Relaxed structures: P-3m1 MgCl2(0001) on Fm-3m HfO2(111)

7 cells of MgCl2(0001) on 7 of HfO2(111), with [5-1-40] along [2-31]; the film is strained by −1.5% and −1.5% in the plane and +2.3% along its normal. The learned potential PET-MAD placed the film on the substrate, for up to three pairs of terminations. DFT then relaxed up to 6 Å on each side of the interface, with the rest of the substrate held and the rest of the film rigid, and the same atoms of each slab alone.

The interface (56 Cl, 49 Hf, 28 Mg and 98 O atoms), relaxed in r2SCAN+rVV10:
231
Lattice="-1.7812 9.2553 0 -7.1247 -6.1702 0 0 0 56" pbc="T T F"
O -7.123 -4.114 6.76
O -5.342 -1.029 6.76
O -1.779 -1.029 6.76
O -7.123 2.056 6.76
O -3.56 2.056 6.76
O -5.342 5.142 6.76
O -1.779 5.141 6.76
Hf -5.346 -3.091 7.558
Hf -7.128 -0.006 7.558
Hf -3.565 -0.006 7.558
Hf -5.346 3.079 7.558
Hf -1.784 3.079 7.558
Hf -3.565 6.164 7.558
Hf -1.784 9.249 7.558
O -7.124 -2.058 8.29
O -3.561 -2.058 8.29
O -5.343 1.027 8.29
O -1.78 1.027 8.29
O -7.124 4.112 8.29
O -3.561 4.112 8.29
O -1.78 7.197 8.29
O -5.343 -3.087 9.692
O -7.125 -0.002 9.692
O -3.562 -0.002 9.692
O -5.343 3.083 9.692
O -1.781 3.083 9.692
O -3.562 6.168 9.692
O -1.781 9.254 9.692
Hf -7.131 -2.059 10.434
Hf -3.568 -2.059 10.434
Hf -5.35 1.026 10.434
Hf -1.787 1.026 10.434
Hf -7.131 4.111 10.434
Hf -3.568 4.111 10.434
Hf -1.787 7.197 10.434
O -7.125 -4.115 11.162
O -5.344 -1.03 11.162
O -1.781 -1.03 11.162
O -7.125 2.055 11.162
O -3.563 2.055 11.162
O -5.344 5.14 11.162
O -1.782 5.14 11.162
O -7.125 -2.057 12.629
O -3.562 -2.057 12.629
O -5.343 1.028 12.629
O -1.781 1.028 12.629
O -7.125 4.114 12.629
O -3.562 4.114 12.629
O -1.781 7.199 12.629
Hf -7.125 -4.114 13.356
Hf -5.343 -1.028 13.356
Hf -1.781 -1.028 13.356
Hf -7.125 2.057 13.356
Hf -3.562 2.057 13.356
Hf -5.343 5.142 13.356
Hf -1.781 5.142 13.356
O -5.343 -3.085 14.083
O -7.125 0 14.083
O -3.562 0 14.083
O 0 0 14.083
O -5.343 3.085 14.083
O -1.781 3.085 14.083
O -3.562 6.17 14.083
O -7.125 -4.114 15.538
O -5.343 -1.028 15.538
O -1.781 -1.028 15.538
O -7.125 2.057 15.538
O -3.562 2.057 15.538
O -5.343 5.142 15.538
O -1.781 5.142 15.538
Hf -5.343 -3.085 16.265
Hf -7.125 0 16.265
Hf -3.562 0 16.265
Hf 0 0 16.265
Hf -5.343 3.085 16.265
Hf -1.781 3.085 16.265
Hf -3.562 6.17 16.265
O -7.125 -2.057 16.992
O -3.562 -2.057 16.992
O -5.343 1.028 16.992
O -1.781 1.028 16.992
O -7.125 4.114 16.992
O -3.562 4.114 16.992
O -1.781 7.199 16.992
O -5.343 -3.085 18.447
O -7.125 0 18.447
O -3.562 0 18.447
O 0 0 18.447
O -5.343 3.085 18.447
O -1.781 3.085 18.447
O -3.562 6.17 18.447
Hf -7.125 -2.057 19.174
Hf -3.562 -2.057 19.174
Hf -5.343 1.028 19.174
Hf -1.781 1.028 19.174
Hf -7.125 4.114 19.174
Hf -3.562 4.114 19.174
Hf -1.781 7.199 19.174
O -7.125 -4.114 19.901
O -5.343 -1.028 19.901
O -1.781 -1.028 19.901
O -7.125 2.057 19.901
O -3.562 2.057 19.901
O -5.343 5.142 19.901
O -1.781 5.142 19.901
O -7.125 -2.055 21.372
O -3.564 -2.054 21.37
O -5.344 1.027 21.372
O -1.781 1.029 21.37
O -7.126 4.112 21.369
O -3.56 4.114 21.37
O -1.781 7.199 21.371
Hf -7.127 -4.114 22.104
Hf -5.342 -1.029 22.101
Hf -1.782 -1.027 22.104
Hf -7.125 2.059 22.101
Hf -3.562 2.056 22.104
Hf -5.344 5.142 22.097
Hf -1.783 5.142 22.101
O -5.344 -3.09 22.837
O -7.125 0.002 22.841
O -3.562 0.003 22.844
O -0.002 -0.001 22.843
O -5.34 3.088 22.835
O -1.78 3.084 22.843
O -3.567 6.173 22.837
O -7.125 -4.115 24.244
O -5.342 -1.037 24.237
O -1.782 -1.029 24.245
O -7.118 2.065 24.239
O -3.564 2.061 24.244
O -5.343 5.141 24.237
O -1.79 5.145 24.238
Hf -5.342 -3.087 24.97
Hf -7.125 0.001 24.965
Hf -3.564 0 24.981
Hf 0.001 0.001 24.98
Hf -5.344 3.091 24.97
Hf -1.784 3.086 24.979
Hf -3.566 6.169 24.971
O -7.137 -2.054 25.746
O -5.34 1.016 25.75
O -1.771 7.208 25.749
O -3.566 -2.063 25.764
O -1.784 1.03 25.767
O -7.118 4.116 25.766
O -3.567 4.121 25.766
Cl -6.934 -5.438 28.736
Cl -3.122 -0.568 28.737
Cl -2.592 2.947 28.739
Cl -5.403 5.15 28.732
Cl -6.406 -1.892 28.779
Cl -5.931 1.633 28.774
Cl -2.098 6.452 28.775
Mg -5.653 -3.814 30.134
Mg -1.841 1.037 30.122
Mg -4.641 3.246 30.132
Mg -4.137 6.763 30.132
Mg -5.147 -0.279 30.159
Mg -7.956 1.918 30.156
Mg -1.33 4.557 30.16
Cl -4.375 -2.198 31.531
Cl -1.09 -0.871 31.524
Cl -7.186 0.01 31.547
Cl -3.87 1.339 31.525
Cl -0.565 2.64 31.526
Cl -6.678 3.544 31.53
Cl -3.377 4.849 31.531
Cl -6.935 -5.426 34.631
Cl -6.426 -1.901 34.631
Cl -3.118 -0.579 34.631
Cl -5.917 1.625 34.631
Cl -2.609 2.947 34.631
Cl -5.408 5.151 34.631
Cl -2.1 6.473 34.631
Mg -5.663 -3.81 36.023
Mg -5.154 -0.284 36.023
Mg -1.846 1.038 36.023
Mg -7.953 1.92 36.023
Mg -4.645 3.242 36.023
Mg -1.337 4.564 36.023
Mg -4.136 6.768 36.023
Cl -4.392 -2.194 37.414
Cl -1.084 -0.872 37.414
Cl -7.191 0.01 37.414
Cl -3.883 1.332 37.414
Cl -0.575 2.654 37.414
Cl -6.682 3.535 37.414
Cl -3.374 4.858 37.414
Cl -6.935 -5.426 40.612
Cl -6.426 -1.901 40.612
Cl -3.118 -0.579 40.612
Cl -5.917 1.625 40.612
Cl -2.609 2.947 40.612
Cl -5.408 5.151 40.612
Cl -2.1 6.473 40.612
Mg -5.663 -3.81 42.003
Mg -5.154 -0.284 42.003
Mg -1.846 1.038 42.003
Mg -7.953 1.92 42.003
Mg -4.645 3.242 42.003
Mg -1.337 4.564 42.003
Mg -4.136 6.768 42.003
Cl -4.392 -2.194 43.395
Cl -1.084 -0.872 43.395
Cl -7.191 0.01 43.395
Cl -3.883 1.332 43.395
Cl -0.575 2.654 43.395
Cl -6.682 3.535 43.395
Cl -3.374 4.858 43.395
Cl -6.927 -5.426 46.483
Cl -6.418 -1.901 46.483
Cl -3.11 -0.579 46.483
Cl -5.909 1.625 46.483
Cl -2.601 2.947 46.483
Cl -5.4 5.151 46.483
Cl -2.092 6.473 46.483
Mg -5.657 -3.811 47.865
Mg -5.148 -0.285 47.865
Mg -1.84 1.037 47.865
Mg -7.947 1.919 47.865
Mg -4.639 3.241 47.865
Mg -1.331 4.563 47.865
Mg -4.13 6.767 47.865
Cl -4.383 -2.194 49.261
Cl -1.075 -0.872 49.261
Cl -7.182 0.01 49.261
Cl -3.874 1.332 49.261
Cl -0.566 2.654 49.261
Cl -6.673 3.536 49.261
Cl -3.365 4.858 49.261

The strained slab of P-3m1 MgCl2(0001) alone (56 Cl and 28 Mg atoms), relaxed in r2SCAN+rVV10:
84
Lattice="-1.7812 9.2553 0 -7.1247 -6.1702 0 0 0 33.6" pbc="T T F"
Cl -6.942 -5.425 6.549
Cl -6.433 -1.899 6.549
Cl -3.125 -0.577 6.549
Cl -5.924 1.627 6.549
Cl -2.616 2.949 6.549
Cl -5.415 5.153 6.549
Cl -2.107 6.475 6.549
Mg -5.67 -3.807 7.943
Mg -5.161 -0.281 7.943
Mg -1.853 1.041 7.943
Mg -7.96 1.923 7.943
Mg -4.652 3.245 7.943
Mg -1.344 4.567 7.943
Mg -4.143 6.771 7.943
Cl -4.397 -2.192 9.328
Cl -1.089 -0.869 9.328
Cl -7.196 0.012 9.328
Cl -3.888 1.334 9.328
Cl -0.58 2.656 9.328
Cl -6.687 3.538 9.328
Cl -3.379 4.86 9.328
Cl -6.937 -5.425 12.422
Cl -6.428 -1.899 12.422
Cl -3.12 -0.577 12.422
Cl -5.919 1.627 12.422
Cl -2.611 2.949 12.422
Cl -5.41 5.153 12.422
Cl -2.103 6.475 12.422
Mg -5.665 -3.808 13.813
Mg -5.156 -0.282 13.813
Mg -1.849 1.04 13.813
Mg -7.955 1.922 13.813
Mg -4.647 3.244 13.813
Mg -1.34 4.566 13.813
Mg -4.139 6.77 13.813
Cl -4.394 -2.192 15.205
Cl -1.086 -0.87 15.205
Cl -7.193 0.012 15.205
Cl -3.885 1.334 15.205
Cl -0.577 2.656 15.205
Cl -6.684 3.537 15.205
Cl -3.376 4.86 15.205
Cl -6.937 -5.425 18.402
Cl -6.428 -1.899 18.402
Cl -3.12 -0.577 18.402
Cl -5.919 1.627 18.402
Cl -2.611 2.949 18.402
Cl -5.41 5.153 18.402
Cl -2.103 6.475 18.402
Mg -5.665 -3.808 19.794
Mg -5.156 -0.282 19.794
Mg -1.849 1.04 19.794
Mg -7.955 1.922 19.794
Mg -4.647 3.244 19.794
Mg -1.34 4.566 19.794
Mg -4.139 6.77 19.794
Cl -4.394 -2.192 21.185
Cl -1.086 -0.87 21.185
Cl -7.193 0.012 21.185
Cl -3.885 1.334 21.185
Cl -0.577 2.656 21.185
Cl -6.684 3.537 21.185
Cl -3.376 4.86 21.185
Cl -6.929 -5.425 24.274
Cl -6.42 -1.899 24.274
Cl -3.113 -0.576 24.274
Cl -5.912 1.627 24.274
Cl -2.604 2.949 24.274
Cl -5.403 5.153 24.274
Cl -2.095 6.475 24.274
Mg -5.659 -3.808 25.655
Mg -5.15 -0.283 25.655
Mg -1.842 1.039 25.655
Mg -7.949 1.921 25.655
Mg -4.641 3.243 25.655
Mg -1.333 4.565 25.655
Mg -4.132 6.769 25.655
Cl -4.385 -2.192 27.051
Cl -1.077 -0.87 27.051
Cl -7.184 0.012 27.051
Cl -3.876 1.334 27.051
Cl -0.568 2.656 27.051
Cl -6.675 3.538 27.051
Cl -3.367 4.86 27.051
